Relaxed structures from a DFT study of SiN adsorbed on Al-terminated θ-CuAl2(001)

They can include metastable forms and reference structures, such as a clean host or a free molecule. Learned potentials proposed many of the starting structures, and made any amorphous part.

A slab (Al64Cu24NSi), relaxed in rev-vdW-DF2 with the first 48 atoms held:
90
Lattice="12.0884 0 0 0 12.0884 0 0 0 22.5" pbc="T T F"
Al 3.979 0.957 6
Al 10.023 0.957 6
Al 0.957 2.065 6
Al 7.001 2.065 6
Al 5.088 3.979 6
Al 11.132 3.979 6
Al 2.065 5.088 6
Al 8.11 5.088 6
Al 3.979 7.001 6
Al 10.023 7.001 6
Al 0.957 8.11 6
Al 7.001 8.11 6
Al 5.088 10.023 6
Al 11.132 10.023 6
Al 2.065 11.132 6
Al 8.11 11.132 6
Cu 0 0 7.218
Cu 6.044 0 7.218
Cu 3.022 3.022 7.218
Cu 9.066 3.022 7.218
Cu 0 6.044 7.218
Cu 6.044 6.044 7.218
Cu 3.022 9.066 7.218
Cu 9.066 9.066 7.218
Al 2.065 0.957 8.435
Al 8.11 0.957 8.435
Al 5.088 2.065 8.435
Al 11.132 2.065 8.435
Al 0.957 3.979 8.435
Al 7.001 3.979 8.435
Al 3.979 5.088 8.435
Al 10.023 5.088 8.435
Al 2.065 7.001 8.435
Al 8.11 7.001 8.435
Al 5.088 8.11 8.435
Al 11.132 8.11 8.435
Al 0.957 10.023 8.435
Al 7.001 10.023 8.435
Al 3.979 11.132 8.435
Al 10.023 11.132 8.435
Cu 0 0 9.653
Cu 6.044 0 9.653
Cu 3.022 3.022 9.653
Cu 9.066 3.022 9.653
Cu 0 6.044 9.653
Cu 6.044 6.044 9.653
Cu 3.022 9.066 9.653
Cu 9.066 9.066 9.653
Al 3.964 0.944 10.771
Al 9.997 0.984 10.78
Al 0.951 2.081 10.815
Al 6.992 2.074 10.829
Al 11.147 3.971 10.784
Al 2.116 5.081 10.804
Al 8.115 5.078 10.826
Al 4.007 6.961 10.826
Al 10.03 6.999 10.793
Al 0.956 8.134 10.829
Al 7.002 8.106 10.796
Al 5.103 9.97 10.771
Al 2.059 11.12 10.813
Al 8.106 11.171 10.759
Al 5.09 3.966 10.889
Al 11.13 10.046 10.88
Cu 6.001 12.037 12.05
Cu 3.045 2.963 12.143
Cu 0.087 6.098 12.091
Cu 3.022 9.006 12.12
Cu 9.092 9.203 12.14
Cu 11.984 0.005 12.17
Cu 9.039 3.037 12.175
Cu 6.109 5.981 12.179
Al 2.022 0.822 13.088
Al 11.242 2.191 13.072
Al 2.263 6.835 13.066
Al 8.265 7.155 13.08
Al 5.12 8.087 13.136
Al 11.174 8.157 13.122
Al 0.94 10.004 13.139
Al 6.949 10.001 13.103
Al 3.957 11.016 13.1
Al 9.549 11.625 13.084
Al 1.037 4.054 13.159
Al 10.3 5.099 13.164
Al 4.657 1.568 13.385
Al 4.042 4.924 13.413
Al 7.524 1.423 13.498
Al 7.796 4.649 13.61
N 6.043 2.132 14.46
Si 5.863 3.815 14.805

A slab (Al64Cu24NSi), relaxed in rev-vdW-DF2 with the first 48 atoms held:
90
Lattice="12.0884 0 0 0 12.0884 0 0 0 22.5" pbc="T T F"
Al 3.979 0.957 6
Al 10.023 0.957 6
Al 0.957 2.065 6
Al 7.001 2.065 6
Al 5.088 3.979 6
Al 11.132 3.979 6
Al 2.065 5.088 6
Al 8.11 5.088 6
Al 3.979 7.001 6
Al 10.023 7.001 6
Al 0.957 8.11 6
Al 7.001 8.11 6
Al 5.088 10.023 6
Al 11.132 10.023 6
Al 2.065 11.132 6
Al 8.11 11.132 6
Cu 0 0 7.218
Cu 6.044 0 7.218
Cu 3.022 3.022 7.218
Cu 9.066 3.022 7.218
Cu 0 6.044 7.218
Cu 6.044 6.044 7.218
Cu 3.022 9.066 7.218
Cu 9.066 9.066 7.218
Al 2.065 0.957 8.435
Al 8.11 0.957 8.435
Al 5.088 2.065 8.435
Al 11.132 2.065 8.435
Al 0.957 3.979 8.435
Al 7.001 3.979 8.435
Al 3.979 5.088 8.435
Al 10.023 5.088 8.435
Al 2.065 7.001 8.435
Al 8.11 7.001 8.435
Al 5.088 8.11 8.435
Al 11.132 8.11 8.435
Al 0.957 10.023 8.435
Al 7.001 10.023 8.435
Al 3.979 11.132 8.435
Al 10.023 11.132 8.435
Cu 0 0 9.653
Cu 6.044 0 9.653
Cu 3.022 3.022 9.653
Cu 9.066 3.022 9.653
Cu 0 6.044 9.653
Cu 6.044 6.044 9.653
Cu 3.022 9.066 9.653
Cu 9.066 9.066 9.653
Al 10.023 0.938 10.797
Al 0.931 2.087 10.809
Al 5.098 3.984 10.794
Al 11.106 3.961 10.838
Al 2.065 5.091 10.828
Al 8.094 5.08 10.818
Al 3.979 6.982 10.83
Al 9.999 6.979 10.826
Al 0.955 8.106 10.835
Al 6.99 8.142 10.776
Al 5.076 10.032 10.842
Al 11.165 10.014 10.782
Al 8.14 11.129 10.805
Al 2.11 11.151 10.776
Al 3.974 0.974 10.874
Al 6.996 2.077 10.885
Cu 0.047 0.016 12.05
Cu 5.965 0.037 12.094
Cu 2.966 3.039 12.12
Cu 12.054 6.037 12.146
Cu 6.045 6.12 12.113
Cu 3.008 8.974 12.119
Cu 9.1 9.101 12.126
Cu 9.012 2.968 12.18
Al 2.094 0.905 13.072
Al 0.806 3.883 13.086
Al 6.959 4.046 13.122
Al 9.92 5.125 13.104
Al 2.128 6.843 13.099
Al 8.115 7.032 13.119
Al 11.246 8.206 13.066
Al 5.226 8.27 13.072
Al 8.419 0.778 13.211
Al 11.09 1.96 13.188
Al 4.05 5.055 13.172
Al 1.021 10.102 13.154
Al 10.311 11.011 13.218
Al 4.991 2.316 13.267
Al 7.167 10.018 13.319
Al 3.788 10.934 13.286
N 7.037 11.806 13.926
Si 5.432 0.211 14.527

A slab (Al64Cu24NSi), relaxed in rev-vdW-DF2 with the first 48 atoms held:
90
Lattice="12.0884 0 0 0 12.0884 0 0 0 22.5" pbc="T T F"
Al 3.979 0.957 6
Al 10.023 0.957 6
Al 0.957 2.065 6
Al 7.001 2.065 6
Al 5.088 3.979 6
Al 11.132 3.979 6
Al 2.065 5.088 6
Al 8.11 5.088 6
Al 3.979 7.001 6
Al 10.023 7.001 6
Al 0.957 8.11 6
Al 7.001 8.11 6
Al 5.088 10.023 6
Al 11.132 10.023 6
Al 2.065 11.132 6
Al 8.11 11.132 6
Cu 0 0 7.218
Cu 6.044 0 7.218
Cu 3.022 3.022 7.218
Cu 9.066 3.022 7.218
Cu 0 6.044 7.218
Cu 6.044 6.044 7.218
Cu 3.022 9.066 7.218
Cu 9.066 9.066 7.218
Al 2.065 0.957 8.435
Al 8.11 0.957 8.435
Al 5.088 2.065 8.435
Al 11.132 2.065 8.435
Al 0.957 3.979 8.435
Al 7.001 3.979 8.435
Al 3.979 5.088 8.435
Al 10.023 5.088 8.435
Al 2.065 7.001 8.435
Al 8.11 7.001 8.435
Al 5.088 8.11 8.435
Al 11.132 8.11 8.435
Al 0.957 10.023 8.435
Al 7.001 10.023 8.435
Al 3.979 11.132 8.435
Al 10.023 11.132 8.435
Cu 0 0 9.653
Cu 6.044 0 9.653
Cu 3.022 3.022 9.653
Cu 9.066 3.022 9.653
Cu 0 6.044 9.653
Cu 6.044 6.044 9.653
Cu 3.022 9.066 9.653
Cu 9.066 9.066 9.653
Al 10.018 0.939 10.835
Al 3.99 0.962 10.818
Al 0.954 2.096 10.818
Al 5.114 3.956 10.817
Al 11.115 3.97 10.844
Al 2.063 5.098 10.815
Al 8.128 5.088 10.771
Al 3.938 7.006 10.81
Al 10.007 6.976 10.815
Al 0.938 8.121 10.815
Al 6.979 8.133 10.803
Al 5.093 10.026 10.822
Al 11.141 10.013 10.793
Al 8.129 11.123 10.799
Al 2.088 11.158 10.815
Al 7.013 2.05 10.867
Cu 0.027 0.019 12.112
Cu 6.053 -0.001 12.118
Cu 3.075 3.037 12.139
Cu 12.048 6.032 12.137
Cu 5.983 6.126 12.095
Cu 9.059 9.022 12.104
Cu 2.997 9.088 12.124
Cu 9.028 2.972 12.175
Al 6.929 4.177 13.036
Al 8.257 0.653 13.121
Al 2.105 0.96 13.116
Al 11.226 2.133 13.085
Al 0.98 3.987 13.128
Al 3.889 5.186 13.076
Al 2.028 7.012 13.126
Al 8.125 6.957 13.082
Al 11.152 8.132 13.095
Al 5.088 8.202 13.106
Al 0.912 10.006 13.09
Al 6.993 9.992 13.109
Al 3.953 11.175 13.118
Al 5.081 2.022 13.216
Al 9.946 5.06 13.177
Al 10.176 10.966 13.183
N 6.251 2.986 14.298
Si 7.87 2.54 14.792

A slab (Al64Cu24NSi), relaxed in rev-vdW-DF2 with the first 48 atoms held:
90
Lattice="12.0884 0 0 0 12.0884 0 0 0 22.5" pbc="T T F"
Al 3.979 0.957 6
Al 10.023 0.957 6
Al 0.957 2.065 6
Al 7.001 2.065 6
Al 5.088 3.979 6
Al 11.132 3.979 6
Al 2.065 5.088 6
Al 8.11 5.088 6
Al 3.979 7.001 6
Al 10.023 7.001 6
Al 0.957 8.11 6
Al 7.001 8.11 6
Al 5.088 10.023 6
Al 11.132 10.023 6
Al 2.065 11.132 6
Al 8.11 11.132 6
Cu 0 0 7.218
Cu 6.044 0 7.218
Cu 3.022 3.022 7.218
Cu 9.066 3.022 7.218
Cu 0 6.044 7.218
Cu 6.044 6.044 7.218
Cu 3.022 9.066 7.218
Cu 9.066 9.066 7.218
Al 2.065 0.957 8.435
Al 8.11 0.957 8.435
Al 5.088 2.065 8.435
Al 11.132 2.065 8.435
Al 0.957 3.979 8.435
Al 7.001 3.979 8.435
Al 3.979 5.088 8.435
Al 10.023 5.088 8.435
Al 2.065 7.001 8.435
Al 8.11 7.001 8.435
Al 5.088 8.11 8.435
Al 11.132 8.11 8.435
Al 0.957 10.023 8.435
Al 7.001 10.023 8.435
Al 3.979 11.132 8.435
Al 10.023 11.132 8.435
Cu 0 0 9.653
Cu 6.044 0 9.653
Cu 3.022 3.022 9.653
Cu 9.066 3.022 9.653
Cu 0 6.044 9.653
Cu 6.044 6.044 9.653
Cu 3.022 9.066 9.653
Cu 9.066 9.066 9.653
Al 3.97 0.948 10.793
Al 10.018 0.96 10.822
Al 0.934 2.093 10.814
Al 6.981 2.058 10.799
Al 5.091 3.962 10.835
Al 11.121 3.984 10.818
Al 2.068 5.119 10.819
Al 3.995 6.992 10.844
Al 9.997 6.979 10.819
Al 0.959 8.12 10.815
Al 6.981 8.111 10.768
Al 5.103 9.998 10.815
Al 11.173 10.028 10.809
Al 2.085 11.143 10.814
Al 8.132 11.155 10.804
Al 8.098 5.072 10.867
Cu 0.026 0.023 12.124
Cu 2.995 3.042 12.112
Cu 9.057 3.021 12.119
Cu 12.034 6.057 12.141
Cu 3.063 9.055 12.138
Cu 9.13 9.147 12.095
Cu 6.051 12.044 12.104
Cu 6.083 5.992 12.175
Al 8.175 7.203 13.035
Al 2.108 0.943 13.091
Al 8.121 0.922 13.107
Al 11.157 2.109 13.119
Al 6.852 3.672 13.117
Al 0.917 3.981 13.117
Al 3.885 5.156 13.086
Al 2.042 7.008 13.128
Al 11.224 8.21 13.074
Al 0.995 10.036 13.126
Al 6.984 9.977 13.08
Al 3.957 11.157 13.093
Al 10.027 11.223 13.107
Al 4.932 1.898 13.186
Al 10.02 5.049 13.213
Al 5.163 8.078 13.178
N 8.852 6.013 14.299
Si 7.236 5.56 14.791

A slab (Al64Cu24NSi), relaxed in rev-vdW-DF2 with the first 48 atoms held:
90
Lattice="12.0884 0 0 0 12.0884 0 0 0 22.5" pbc="T T F"
Al 3.979 0.957 6
Al 10.023 0.957 6
Al 0.957 2.065 6
Al 7.001 2.065 6
Al 5.088 3.979 6
Al 11.132 3.979 6
Al 2.065 5.088 6
Al 8.11 5.088 6
Al 3.979 7.001 6
Al 10.023 7.001 6
Al 0.957 8.11 6
Al 7.001 8.11 6
Al 5.088 10.023 6
Al 11.132 10.023 6
Al 2.065 11.132 6
Al 8.11 11.132 6
Cu 0 0 7.218
Cu 6.044 0 7.218
Cu 3.022 3.022 7.218
Cu 9.066 3.022 7.218
Cu 0 6.044 7.218
Cu 6.044 6.044 7.218
Cu 3.022 9.066 7.218
Cu 9.066 9.066 7.218
Al 2.065 0.957 8.435
Al 8.11 0.957 8.435
Al 5.088 2.065 8.435
Al 11.132 2.065 8.435
Al 0.957 3.979 8.435
Al 7.001 3.979 8.435
Al 3.979 5.088 8.435
Al 10.023 5.088 8.435
Al 2.065 7.001 8.435
Al 8.11 7.001 8.435
Al 5.088 8.11 8.435
Al 11.132 8.11 8.435
Al 0.957 10.023 8.435
Al 7.001 10.023 8.435
Al 3.979 11.132 8.435
Al 10.023 11.132 8.435
Cu 0 0 9.653
Cu 6.044 0 9.653
Cu 3.022 3.022 9.653
Cu 9.066 3.022 9.653
Cu 0 6.044 9.653
Cu 6.044 6.044 9.653
Cu 3.022 9.066 9.653
Cu 9.066 9.066 9.653
Al 3.965 0.965 10.827
Al 10.006 0.952 10.807
Al 0.968 2.089 10.842
Al 6.974 2.108 10.817
Al 11.139 3.991 10.822
Al 2.053 5.096 10.811
Al 8.108 5.111 10.817
Al 3.96 6.982 10.8
Al 10.027 7.003 10.842
Al 0.962 8.123 10.811
Al 7.02 8.091 10.827
Al 5.152 9.98 10.753
Al 11.148 10.02 10.773
Al 8.137 11.133 10.813
Al 2.082 11.165 10.758
Al 5.041 4 10.902
Cu 3.053 9.059 12.014
Cu 6.104 0.027 12.13
Cu 12.086 0.047 12.08
Cu 9.064 3.043 12.116
Cu 9.106 9.052 12.129
Cu 0.011 6.121 12.167
Cu 5.975 6.076 12.168
Cu 2.998 2.978 12.253
Al 4.072 11.174 12.949
Al 8.219 0.912 13.088
Al 5.161 2.105 13.146
Al 11.144 2.106 13.113
Al 0.883 3.988 13.133
Al 6.978 3.989 13.126
Al 9.986 5.137 13.11
Al 3.695 5.342 13.085
Al 8.105 6.976 13.134
Al 11.277 8.337 13.061
Al 7.041 9.993 13.09
Al 10.063 11.121 13.123
Al 5.118 8.219 13.212
Al 1.067 10.248 13.202
Al 2 0.835 13.329
Al 1.858 7.33 13.427
N 2.56 11.221 14.14
Si 3.095 9.387 14.572
